Relaxed structures: Fm-3m NiO(100) on P4/nmm BaZrN2(001)

2 cells of NiO(100) on 2 of BaZrN2(001), with [011] along [110]; the film is strained by +0.4% and +0.2% in the plane and +0.1% along its normal. The learned potential PET-MAD placed the film on the substrate, for up to three pairs of terminations. DFT then relaxed up to 6 Å on each side of the interface, with the rest of the substrate held and the rest of the film rigid, and the same atoms of each slab alone.

The interface (12 Ba, 24 N, 36 Ni, 36 O and 12 Zr atoms), relaxed in r2SCAN+rVV10:
120
Lattice="4.1627 4.1627 0 -4.1627 4.1627 0 0 0 56" pbc="T T F"
Ba 0.007 2.078 6.98
Ba 0.008 6.241 6.98
N -2.086 4.157 7.328
N 2.077 4.157 7.328
Zr -2.081 4.161 9.304
Zr 2.082 4.161 9.304
N 0.002 4.159 10.038
N -2.082 6.242 10.041
N 2.081 6.242 10.041
N 0.002 8.322 10.038
Zr 0 2.081 10.761
Zr 0 6.244 10.761
N 0 2.081 12.751
N 0 6.244 12.751
Ba -2.081 4.163 12.934
Ba 2.081 4.163 12.934
Ba 0 2.081 15.478
Ba 0 6.244 15.478
N -2.081 4.163 15.661
N 2.081 4.163 15.661
Zr -2.081 4.163 17.653
Zr 2.081 4.163 17.653
N 0 0 18.387
N -2.081 2.081 18.387
N 2.081 2.081 18.387
N 0 4.163 18.387
Zr 0 2.081 19.121
Zr 0 6.244 19.121
N 0 2.081 21.112
N 0 6.244 21.112
Ba -2.081 4.163 21.295
Ba 2.081 4.163 21.295
Ba 0 2.081 23.84
Ba 0 6.244 23.84
N -2.081 4.163 24.023
N 2.081 4.163 24.023
Zr -2.082 4.164 26.026
Zr 2.081 4.164 26.026
N -0.001 0.002 26.776
N -2.082 2.083 26.776
N 2.08 2.083 26.776
N -0.001 4.165 26.776
Zr -0.001 2.084 27.534
Zr -0.001 6.247 27.534
N -0.003 2.086 29.516
N -0.002 6.249 29.516
Ba -2.084 4.168 29.689
Ba 2.079 4.168 29.689
Ni -0.004 2.089 31.679
Ni -0.004 6.251 31.679
O -0.006 0.009 32.097
O -2.086 2.091 32.098
O 2.076 2.091 32.097
O -0.006 4.171 32.097
Ni -2.074 4.159 32.402
Ni 2.088 4.159 32.402
Ni 0.001 0.004 34.236
Ni -2.081 2.085 34.237
Ni 2.082 2.085 34.237
Ni 0.001 4.167 34.237
O -0.001 2.087 34.269
O -2.088 4.174 34.328
O 2.075 4.174 34.328
O -0.001 6.249 34.269
O -0.008 0.013 36.334
O -2.089 2.094 36.334
Ni -0.008 2.094 36.318
O 2.074 2.094 36.334
O -0.008 4.175 36.334
Ni -0.008 6.256 36.318
Ni -2.088 4.174 36.359
Ni 2.074 4.174 36.359
Ni -0.014 0.018 38.407
Ni -2.095 2.099 38.407
O -0.014 2.099 38.407
Ni 2.067 2.099 38.407
O -2.095 4.181 38.407
Ni -0.014 4.181 38.407
O 2.067 4.181 38.407
O -0.014 6.262 38.407
O -0.017 0.022 40.483
O -2.099 2.103 40.483
Ni -0.017 2.103 40.483
O 2.064 2.103 40.483
Ni -2.099 4.184 40.483
O -0.018 4.184 40.483
Ni 2.064 4.184 40.483
Ni -0.018 6.266 40.483
Ni -0.021 0.025 42.558
Ni -2.102 2.107 42.558
O -0.021 2.107 42.558
Ni 2.06 2.107 42.558
O -2.102 4.188 42.558
Ni -0.021 4.188 42.558
O 2.06 4.188 42.558
O -0.021 6.269 42.558
O -0.022 0.024 44.647
O -2.103 2.106 44.646
O 2.06 2.105 44.647
O -0.021 4.187 44.646
Ni -0.021 2.105 44.664
Ni -2.103 4.187 44.664
Ni 2.06 4.187 44.664
Ni -0.021 6.268 44.664
O -0.023 2.104 46.743
O -2.104 4.186 46.745
O 2.058 4.186 46.743
O -0.023 6.267 46.745
Ni -0.022 0.023 46.764
Ni -2.104 2.104 46.763
Ni 2.059 2.105 46.764
Ni -0.022 4.186 46.763
O -0.022 0.022 48.871
O -2.103 2.103 48.87
Ni -0.021 2.103 48.856
O 2.06 2.103 48.871
Ni -2.103 4.184 48.858
O -0.022 4.185 48.87
Ni 2.06 4.184 48.856
Ni -0.022 6.266 48.858

The strained slab of Fm-3m NiO(100) alone (36 Ni and 36 O atoms), relaxed in r2SCAN+rVV10:
72
Lattice="4.1627 4.1627 0 -4.1627 4.1627 0 0 0 30.24" pbc="T T F"
O 0 0.003 6.816
O -2.082 2.084 6.816
Ni 0.002 2.081 6.832
O 2.081 2.084 6.816
Ni -2.079 4.163 6.832
O 0 4.165 6.816
Ni 2.084 4.163 6.832
Ni 0.002 6.244 6.832
Ni -0.005 0.009 8.869
Ni -2.087 2.09 8.869
O -0.007 2.091 8.884
Ni 2.076 2.09 8.869
O -2.088 4.173 8.884
Ni -0.005 4.171 8.869
O 2.075 4.173 8.884
O -0.007 6.254 8.884
O -0.005 0.01 10.963
O -2.086 2.091 10.963
Ni -0.005 2.091 10.96
O 2.076 2.091 10.963
Ni -2.087 4.173 10.96
O -0.005 4.173 10.963
Ni 2.076 4.173 10.96
Ni -0.005 6.254 10.96
Ni -0.005 0.011 13.045
Ni -2.087 2.092 13.045
O -0.005 2.092 13.045
Ni 2.076 2.092 13.045
O -2.087 4.174 13.045
Ni -0.005 4.174 13.045
O 2.076 4.174 13.045
O -0.005 6.255 13.045
O -0.009 0.015 15.121
O -2.09 2.096 15.121
Ni -0.009 2.096 15.121
O 2.072 2.096 15.121
Ni -2.09 4.177 15.121
O -0.009 4.177 15.121
Ni 2.072 4.177 15.121
Ni -0.009 6.259 15.121
Ni -0.013 0.018 17.197
Ni -2.094 2.1 17.197
O -0.013 2.1 17.197
Ni 2.069 2.1 17.197
O -2.094 4.181 17.197
Ni -0.013 4.181 17.197
O 2.069 4.181 17.197
O -0.013 6.262 17.197
O -0.013 0.017 19.285
O -2.094 2.099 19.284
Ni -0.013 2.098 19.302
O 2.068 2.098 19.285
Ni -2.094 4.18 19.302
O -0.013 4.18 19.284
Ni 2.069 4.18 19.302
Ni -0.013 6.261 19.302
Ni -0.014 0.016 21.402
Ni -2.095 2.097 21.402
O -0.015 2.097 21.381
Ni 2.067 2.098 21.402
O -2.095 4.179 21.383
Ni -0.014 4.179 21.402
O 2.067 4.179 21.381
O -0.014 6.26 21.383
O -0.013 0.015 23.509
O -2.095 2.096 23.509
Ni -0.013 2.096 23.494
O 2.068 2.096 23.509
Ni -2.094 4.177 23.496
O -0.013 4.178 23.509
Ni 2.068 4.177 23.494
Ni -0.013 6.259 23.496
